Relaxed structures from a DFT study of a 5-layer stack of MoS2 in AbA BcB CbC BcB AbA stacking; sites lettered from the bottom, anions in capitals

They can include metastable forms, forms that only their symmetry keeps from distorting, and reference structures, such as a clean host or a free molecule. Many lattices were held, and may come from another functional.

A free-standing sheet (5 Mo and 10 S atoms), relaxed in r2SCAN+rVV10:
15
Lattice="2.7463 -1.5856 0 2.7463 1.5856 0 0 0 43" pbc="T T F"
S 0 0 7.5
Mo 1.831 0 9.058
S 0 0 10.617
S 1.831 0 13.715
Mo 3.662 0 15.272
S 1.831 0 16.832
S 3.662 0 19.941
Mo 1.831 0 21.5
S 3.662 0 23.059
S 1.831 0 26.168
Mo 3.662 0 27.728
S 1.831 0 29.285
S 0 0 32.383
Mo 1.831 0 33.942
S 0 0 35.5

A free-standing sheet (5 Mo and 10 S atoms), relaxed in rev-vdW-DF2:
15
Lattice="2.7394 -1.5816 0 2.7394 1.5816 0 0 0 43" pbc="T T F"
S 0 0 7.582
Mo 1.826 0 9.153
S 0 0 10.725
S 1.826 0 13.742
Mo 3.653 0 15.314
S 1.826 0 16.887
S 3.653 0 19.927
Mo 1.826 0 21.5
S 3.653 0 23.073
S 1.826 0 26.113
Mo 3.653 0 27.686
S 1.826 0 29.258
S 0 0 32.275
Mo 1.826 0 33.847
S 0 0 35.418

A free-standing sheet (5 Mo and 10 S atoms), relaxed in optB86b-vdW:
15
Lattice="2.7376 -1.5805 0 2.7376 1.5805 0 0 0 43" pbc="T T F"
S 0 0 7.542
Mo 1.825 0 9.113
S 0 0 10.686
S 1.825 0 13.724
Mo 3.65 0 15.295
S 1.825 0 16.869
S 3.65 0 19.927
Mo 1.825 0 21.5
S 3.65 0 23.073
S 1.825 0 26.131
Mo 3.65 0 27.705
S 1.825 0 29.276
S 0 0 32.314
Mo 1.825 0 33.887
S 0 0 35.458

A free-standing sheet (5 Mo and 10 S atoms), relaxed in LDA:
15
Lattice="2.7023 -1.5602 0 2.7023 1.5602 0 0 0 43" pbc="T T F"
S 0 0 7.886
Mo 1.802 0 9.442
S 0 0 11.001
S 1.802 0 13.896
Mo 3.603 0 15.453
S 1.802 0 17.013
S 3.603 0 19.941
Mo 1.802 0 21.5
S 3.603 0 23.059
S 1.802 0 25.987
Mo 3.603 0 27.547
S 1.802 0 29.104
S 0 0 31.999
Mo 1.802 0 33.558
S 0 0 35.114
